Relaxed structures from a DFT study of SiH3Cl adsorbed on Si-terminated ZrSi2(021) (axes c < a < b)

They can include metastable forms and reference structures, such as a clean host or a free molecule. Learned potentials proposed many of the starting structures, and made any amorphous part.

A slab (ClH3Si37Zr18), relaxed in rev-vdW-DF2 with the first 30 atoms held:
59
Lattice="9.9472 0 0 -3.7619 9.2084 0 0 0 27.5" pbc="T T F"
Si 2.498 0.55 6
Si 4.559 3.619 6
Si 6.621 6.689 6
Si 7.399 1.712 6.352
Si -0.487 4.781 6.352
Si 1.575 7.851 6.352
Zr 9.669 0.187 7.045
Zr 1.783 3.256 7.045
Zr 3.845 6.326 7.045
Zr 4.782 1.242 7.301
Zr 6.844 4.311 7.301
Zr -1.041 7.381 7.301
Si -0.833 2.787 7.993
Si 1.229 5.856 7.993
Si 3.291 8.926 7.993
Si 2.007 0.879 8.345
Si 4.068 3.949 8.345
Si 6.13 7.018 8.345
Si 5.917 2.707 9.291
Si -1.969 5.777 9.291
Si 0.093 8.846 9.291
Si 8.756 0.8 9.642
Si 0.871 3.869 9.642
Si 2.932 6.939 9.642
Zr 3.141 2.345 10.335
Zr 5.202 5.414 10.335
Zr -2.683 8.484 10.335
Zr 6.14 0.33 10.591
Zr 8.202 3.4 10.591
Zr 0.316 6.469 10.591
Si 0.513 1.878 11.276
Si 2.574 4.95 11.272
Si 4.644 8.024 11.274
Si 5.395 3.059 11.663
Si -2.491 6.144 11.683
Si -0.443 9.193 11.681
Si 7.224 1.831 12.589
Si -0.671 4.911 12.599
Si 1.388 7.969 12.597
Si 2.258 2.942 12.981
Si 4.299 6.001 12.961
Si -3.555 9.071 13.036
Zr 4.562 1.392 13.64
Zr 6.616 4.464 13.647
Zr -1.26 7.537 13.738
Zr -0.396 2.492 13.853
Zr 1.665 5.56 13.867
Zr 3.732 8.63 13.856
Si 1.837 1.069 14.525
Si 3.884 4.078 14.508
Si 5.868 7.078 14.512
Si 7.034 1.957 14.927
Si -0.852 5.003 14.94
Si 1.24 8.111 14.933
H -1.443 7.521 15.847
H -3.238 8.81 17.031
Si -1.844 8.312 17.083
H 2.957 0.118 17.385
Cl -1.744 6.797 18.495

A slab (ClH3Si37Zr18), relaxed in rev-vdW-DF2 with the first 30 atoms held:
59
Lattice="9.9472 0 0 -3.7619 9.2084 0 0 0 27.5" pbc="T T F"
Si 2.498 0.55 6
Si 4.559 3.619 6
Si 6.621 6.689 6
Si 7.399 1.712 6.352
Si -0.487 4.781 6.352
Si 1.575 7.851 6.352
Zr 9.669 0.187 7.045
Zr 1.783 3.256 7.045
Zr 3.845 6.326 7.045
Zr 4.782 1.242 7.301
Zr 6.844 4.311 7.301
Zr -1.041 7.381 7.301
Si -0.833 2.787 7.993
Si 1.229 5.856 7.993
Si 3.291 8.926 7.993
Si 2.007 0.879 8.345
Si 4.068 3.949 8.345
Si 6.13 7.018 8.345
Si 5.917 2.707 9.291
Si -1.969 5.777 9.291
Si 0.093 8.846 9.291
Si 8.756 0.8 9.642
Si 0.871 3.869 9.642
Si 2.932 6.939 9.642
Zr 3.141 2.345 10.335
Zr 5.202 5.414 10.335
Zr -2.683 8.484 10.335
Zr 6.14 0.33 10.591
Zr 8.202 3.4 10.591
Zr 0.316 6.469 10.591
Si 0.511 1.884 11.281
Si 2.579 4.955 11.278
Si 4.635 8.017 11.278
Si 5.404 3.059 11.663
Si -2.488 6.118 11.663
Si -0.423 9.193 11.655
Si 7.235 1.827 12.597
Si -0.655 4.889 12.597
Si 1.402 7.967 12.588
Si 2.257 2.944 12.999
Si 4.329 6 13.016
Si -3.572 9.075 12.999
Zr 4.556 1.39 13.63
Zr -1.264 7.535 13.63
Zr 6.635 4.452 13.658
Zr -0.391 2.49 13.932
Zr 1.67 5.566 13.866
Zr 3.726 8.626 13.866
Si 1.858 0.979 14.464
Si 3.871 4.073 14.538
Si 5.94 7.153 14.538
Si 6.99 1.949 14.932
Si -0.861 5.071 14.932
Si 1.2 8.103 14.924
H -0.427 2.541 16.013
H 0.39 0.416 17.094
Si 0.475 1.896 17.063
H 1.83 2.494 17.122
Cl -0.573 2.599 18.73

A slab (ClH3Si37Zr18), relaxed in rev-vdW-DF2 with the first 30 atoms held:
59
Lattice="9.9472 0 0 -3.7619 9.2084 0 0 0 27.5" pbc="T T F"
Si 2.498 0.55 6
Si 4.559 3.619 6
Si 6.621 6.689 6
Si 7.399 1.712 6.352
Si -0.487 4.781 6.352
Si 1.575 7.851 6.352
Zr 9.669 0.187 7.045
Zr 1.783 3.256 7.045
Zr 3.845 6.326 7.045
Zr 4.782 1.242 7.301
Zr 6.844 4.311 7.301
Zr -1.041 7.381 7.301
Si -0.833 2.787 7.993
Si 1.229 5.856 7.993
Si 3.291 8.926 7.993
Si 2.007 0.879 8.345
Si 4.068 3.949 8.345
Si 6.13 7.018 8.345
Si 5.917 2.707 9.291
Si -1.969 5.777 9.291
Si 0.093 8.846 9.291
Si 8.756 0.8 9.642
Si 0.871 3.869 9.642
Si 2.932 6.939 9.642
Zr 3.141 2.345 10.335
Zr 5.202 5.414 10.335
Zr -2.683 8.484 10.335
Zr 6.14 0.33 10.591
Zr 8.202 3.4 10.591
Zr 0.316 6.469 10.591
Si 0.511 1.885 11.281
Si 2.579 4.955 11.278
Si 4.636 8.017 11.278
Si 5.403 3.059 11.663
Si -2.488 6.119 11.663
Si -0.423 9.194 11.655
Si 7.235 1.827 12.597
Si -0.655 4.89 12.597
Si 1.401 7.968 12.588
Si 2.256 2.944 12.998
Si 4.328 6 13.015
Si -3.572 9.076 13.001
Zr 4.556 1.391 13.631
Zr -1.265 7.537 13.63
Zr 6.634 4.453 13.657
Zr -0.392 2.492 13.931
Zr 1.67 5.567 13.867
Zr 3.725 8.626 13.865
Si 1.859 0.981 14.466
Si 3.868 4.072 14.539
Si 5.938 7.149 14.535
Si 6.992 1.949 14.933
Si -0.864 5.074 14.93
Si 1.199 8.104 14.924
H -0.341 2.654 16.003
H 0.13 0.305 16.892
Si 0.341 1.764 17.042
H 1.73 2.214 17.299
Cl -0.822 2.374 18.669

A slab (ClH3Si37Zr18), relaxed in rev-vdW-DF2 with the first 30 atoms held:
59
Lattice="9.9472 0 0 -3.7619 9.2084 0 0 0 27.5" pbc="T T F"
Si 2.498 0.55 6
Si 4.559 3.619 6
Si 6.621 6.689 6
Si 7.399 1.712 6.352
Si -0.487 4.781 6.352
Si 1.575 7.851 6.352
Zr 9.669 0.187 7.045
Zr 1.783 3.256 7.045
Zr 3.845 6.326 7.045
Zr 4.782 1.242 7.301
Zr 6.844 4.311 7.301
Zr -1.041 7.381 7.301
Si -0.833 2.787 7.993
Si 1.229 5.856 7.993
Si 3.291 8.926 7.993
Si 2.007 0.879 8.345
Si 4.068 3.949 8.345
Si 6.13 7.018 8.345
Si 5.917 2.707 9.291
Si -1.969 5.777 9.291
Si 0.093 8.846 9.291
Si 8.756 0.8 9.642
Si 0.871 3.869 9.642
Si 2.932 6.939 9.642
Zr 3.141 2.345 10.335
Zr 5.202 5.414 10.335
Zr -2.683 8.484 10.335
Zr 6.14 0.33 10.591
Zr 8.202 3.4 10.591
Zr 0.316 6.469 10.591
Si 0.511 1.883 11.299
Si 2.578 4.954 11.277
Si 4.636 8.018 11.276
Si 5.405 3.058 11.661
Si -2.487 6.118 11.66
Si -0.427 9.197 11.656
Si 7.241 1.829 12.595
Si -0.654 4.883 12.595
Si 1.4 7.969 12.589
Si 2.255 2.951 12.999
Si 4.327 6.001 13.014
Si -3.577 9.072 13.001
Zr 4.556 1.393 13.626
Zr 6.632 4.455 13.649
Zr -1.265 7.534 13.62
Zr 1.671 5.568 13.865
Zr 3.725 8.627 13.861
Zr -0.387 2.489 13.963
Si 1.866 0.977 14.447
Si 3.87 4.071 14.538
Si 5.94 7.149 14.533
Si 6.993 1.955 14.923
Si -0.867 5.076 14.923
Si 1.198 8.105 14.927
Cl -0.1 2.497 17.056
H -2.892 8.963 17.294
H 8.376 0.02 17.501
Si 9.71 0.561 17.865
H -0.098 0.742 19.334
